Relaxed structures from a DFT study of CO adsorbed on bare Ta(110)

They can include metastable forms and reference structures, such as a clean host or a free molecule. Learned potentials proposed many of the starting structures, and made any amorphous part.

A slab (COTa64), relaxed in rev-vdW-DF2 with the first 32 atoms held:
66
Lattice="11.4314 0 0 -3.8105 10.7776 0 0 0 24.0456" pbc="T T F"
Ta 0.953 1.348 5.009
Ta 3.81 1.348 5.009
Ta 6.669 1.348 5.009
Ta 9.526 1.348 5.009
Ta 0 4.042 5.009
Ta 2.857 4.042 5.009
Ta 5.716 4.042 5.009
Ta 8.573 4.042 5.009
Ta -0.953 6.736 5.009
Ta 1.906 6.736 5.009
Ta 4.763 6.736 5.009
Ta 7.621 6.736 5.009
Ta -1.906 9.43 5.009
Ta 0.953 9.43 5.009
Ta 3.81 9.43 5.009
Ta 6.669 9.43 5.009
Ta 0 0 7.343
Ta 2.857 0 7.343
Ta 5.716 0 7.343
Ta 8.573 0 7.343
Ta -0.953 2.694 7.343
Ta 1.906 2.694 7.343
Ta 4.763 2.694 7.343
Ta 7.621 2.694 7.343
Ta -1.906 5.389 7.343
Ta 0.953 5.389 7.343
Ta 3.81 5.389 7.343
Ta 6.669 5.389 7.343
Ta -2.857 8.083 7.343
Ta 0 8.083 7.343
Ta 2.857 8.083 7.343
Ta 5.716 8.083 7.343
Ta -0.002 4.036 9.636
Ta 3.815 9.435 9.636
Ta 0.953 1.347 9.659
Ta 3.806 1.345 9.665
Ta 6.666 1.348 9.662
Ta 9.529 1.345 9.668
Ta 2.863 4.045 9.688
Ta 5.718 4.04 9.691
Ta 8.572 4.043 9.662
Ta -0.959 6.742 9.679
Ta 1.903 6.738 9.677
Ta 4.762 6.731 9.688
Ta 7.622 6.741 9.665
Ta -1.906 9.431 9.673
Ta 0.945 9.434 9.679
Ta 6.669 9.43 9.659
Ta 2.818 0.01 11.916
Ta 5.676 0.025 11.9
Ta 11.405 0.019 11.9
Ta 4.809 2.64 11.918
Ta -0.927 2.728 11.89
Ta 1.938 2.675 11.891
Ta 7.655 2.669 11.905
Ta 0.922 5.352 11.941
Ta 6.735 5.364 11.918
Ta 9.488 5.418 11.9
Ta 2.882 8.124 11.941
Ta 5.745 8.059 11.891
Ta 8.552 8.117 11.916
Ta 4.74 10.742 11.89
Ta 3.866 5.35 12.047
Ta -0.04 8.113 11.951
C 2.483 6.327 13.166
O 1.386 7.104 13.364

A slab (COTa64), relaxed in vdW-DF2 with the first 32 atoms held:
66
Lattice="11.7143 0 0 -3.9048 11.0444 0 0 0 24.6408" pbc="T T F"
Ta 0.976 1.381 5.133
Ta 3.905 1.381 5.133
Ta 6.834 1.381 5.133
Ta 9.762 1.381 5.133
Ta 0 4.142 5.133
Ta 2.928 4.142 5.133
Ta 5.857 4.142 5.133
Ta 8.786 4.142 5.133
Ta -0.976 6.902 5.133
Ta 1.953 6.902 5.133
Ta 4.881 6.902 5.133
Ta 7.809 6.902 5.133
Ta -1.953 9.663 5.133
Ta 0.976 9.663 5.133
Ta 3.905 9.663 5.133
Ta 6.834 9.663 5.133
Ta 0 0 7.525
Ta 2.928 0 7.525
Ta 5.857 0 7.525
Ta 8.786 0 7.525
Ta -0.976 2.761 7.525
Ta 1.953 2.761 7.525
Ta 4.881 2.761 7.525
Ta 7.809 2.761 7.525
Ta -1.953 5.523 7.525
Ta 0.976 5.523 7.525
Ta 3.905 5.523 7.525
Ta 6.834 5.523 7.525
Ta -2.928 8.283 7.525
Ta 0 8.283 7.525
Ta 2.928 8.283 7.525
Ta 5.857 8.283 7.525
Ta 0.976 1.379 9.897
Ta 3.9 1.378 9.905
Ta 6.83 1.383 9.902
Ta 9.763 1.38 9.912
Ta -0.005 4.133 9.871
Ta 2.93 4.146 9.924
Ta 5.858 4.141 9.928
Ta 8.782 4.144 9.902
Ta -0.983 6.909 9.919
Ta 1.95 6.905 9.91
Ta 4.878 6.901 9.925
Ta 7.81 6.909 9.905
Ta -1.952 9.664 9.911
Ta 0.968 9.668 9.919
Ta 3.911 9.671 9.871
Ta 6.835 9.664 9.897
Ta 2.888 0.002 12.206
Ta 5.815 0.027 12.191
Ta 11.684 0.022 12.187
Ta 1.986 2.74 12.178
Ta 4.926 2.718 12.205
Ta 7.845 2.735 12.192
Ta -0.943 2.806 12.182
Ta 0.937 5.467 12.228
Ta 6.889 5.494 12.205
Ta 9.721 5.553 12.191
Ta -0.049 8.318 12.236
Ta 2.967 8.339 12.228
Ta 5.889 8.259 12.178
Ta 8.771 8.32 12.206
Ta 4.851 10.998 12.182
Ta 3.948 5.492 12.339
C 2.538 6.488 13.457
O 1.436 7.268 13.68

A slab (COTa64), relaxed in RPBE with the first 32 atoms held:
66
Lattice="11.5683 0 0 -3.8561 10.9067 0 0 0 24.3336" pbc="T T F"
Ta 0.964 1.364 5.069
Ta 3.856 1.364 5.069
Ta 6.748 1.364 5.069
Ta 9.64 1.364 5.069
Ta 0 4.09 5.069
Ta 2.892 4.09 5.069
Ta 5.784 4.09 5.069
Ta 8.676 4.09 5.069
Ta -0.964 6.816 5.069
Ta 1.928 6.816 5.069
Ta 4.82 6.816 5.069
Ta 7.712 6.816 5.069
Ta -1.928 9.543 5.069
Ta 0.964 9.543 5.069
Ta 3.856 9.543 5.069
Ta 6.748 9.543 5.069
Ta 0 0 7.431
Ta 2.892 0 7.431
Ta 5.784 0 7.431
Ta 8.676 0 7.431
Ta -0.964 2.726 7.431
Ta 1.928 2.726 7.431
Ta 4.82 2.726 7.431
Ta 7.712 2.726 7.431
Ta -1.928 5.454 7.431
Ta 0.964 5.454 7.431
Ta 3.856 5.454 7.431
Ta 6.748 5.454 7.431
Ta -2.892 8.18 7.431
Ta 0 8.18 7.431
Ta 2.892 8.18 7.431
Ta 5.784 8.18 7.431
Ta 0.964 1.363 9.775
Ta 3.851 1.361 9.784
Ta 6.745 1.364 9.78
Ta 9.642 1.362 9.788
Ta -0.001 4.084 9.753
Ta 2.893 4.093 9.799
Ta 5.786 4.089 9.804
Ta 8.674 4.092 9.78
Ta -0.97 6.822 9.793
Ta 1.924 6.819 9.786
Ta 4.818 6.815 9.8
Ta 7.713 6.823 9.784
Ta -1.929 9.544 9.787
Ta 0.956 9.548 9.793
Ta 3.861 9.547 9.753
Ta 6.749 9.543 9.775
Ta 2.855 0.002 12.05
Ta 5.744 0.027 12.036
Ta 11.54 0.02 12.033
Ta 1.959 2.706 12.024
Ta 4.863 2.679 12.049
Ta 7.743 2.704 12.04
Ta -0.935 2.766 12.026
Ta 6.808 5.429 12.049
Ta 9.601 5.482 12.036
Ta 5.815 8.158 12.024
Ta 8.662 8.214 12.05
Ta 4.794 10.867 12.026
Ta 0.938 5.415 12.079
Ta -0.037 8.207 12.081
Ta 2.919 8.216 12.079
Ta 3.895 5.426 12.183
C 2.512 6.403 13.309
O 1.415 7.18 13.538

A slab (Ta64), relaxed in RPBE with the first 32 atoms held:
64
Lattice="11.5683 0 0 -3.8561 10.9067 0 0 0 24.3336" pbc="T T F"
Ta 0.964 1.364 5.069
Ta 3.856 1.364 5.069
Ta 6.748 1.364 5.069
Ta 9.64 1.364 5.069
Ta 0 4.09 5.069
Ta 2.892 4.09 5.069
Ta 5.784 4.09 5.069
Ta 8.676 4.09 5.069
Ta -0.964 6.816 5.069
Ta 1.928 6.816 5.069
Ta 4.82 6.816 5.069
Ta 7.712 6.816 5.069
Ta -1.928 9.543 5.069
Ta 0.964 9.543 5.069
Ta 3.856 9.543 5.069
Ta 6.748 9.543 5.069
Ta 0 0 7.431
Ta 2.892 0 7.431
Ta 5.784 0 7.431
Ta 8.676 0 7.431
Ta -0.964 2.726 7.431
Ta 1.928 2.726 7.431
Ta 4.82 2.726 7.431
Ta 7.712 2.726 7.431
Ta -1.928 5.454 7.431
Ta 0.964 5.454 7.431
Ta 3.856 5.454 7.431
Ta 6.748 5.454 7.431
Ta -2.892 8.18 7.431
Ta 0 8.18 7.431
Ta 2.892 8.18 7.431
Ta 5.784 8.18 7.431
Ta 0.964 1.364 9.784
Ta 3.856 1.364 9.784
Ta 6.748 1.364 9.783
Ta 9.64 1.364 9.784
Ta 0 4.09 9.784
Ta 2.893 4.09 9.784
Ta 5.784 4.09 9.784
Ta 8.676 4.09 9.784
Ta -0.964 6.816 9.784
Ta 1.928 6.816 9.784
Ta 4.82 6.816 9.784
Ta 7.712 6.816 9.784
Ta -1.928 9.543 9.784
Ta 0.964 9.543 9.784
Ta 3.856 9.543 9.784
Ta 6.748 9.543 9.784
Ta 0 0 12.038
Ta 2.892 0 12.038
Ta 5.785 0 12.038
Ta 8.676 0 12.038
Ta -0.964 2.727 12.038
Ta 1.928 2.726 12.038
Ta 4.82 2.726 12.038
Ta 7.713 2.726 12.038
Ta -1.927 5.453 12.038
Ta 0.964 5.454 12.038
Ta 3.857 5.453 12.038
Ta 6.748 5.454 12.038
Ta -2.893 8.18 12.038
Ta 0.001 8.18 12.038
Ta 2.892 8.179 12.038
Ta 5.784 8.18 12.038
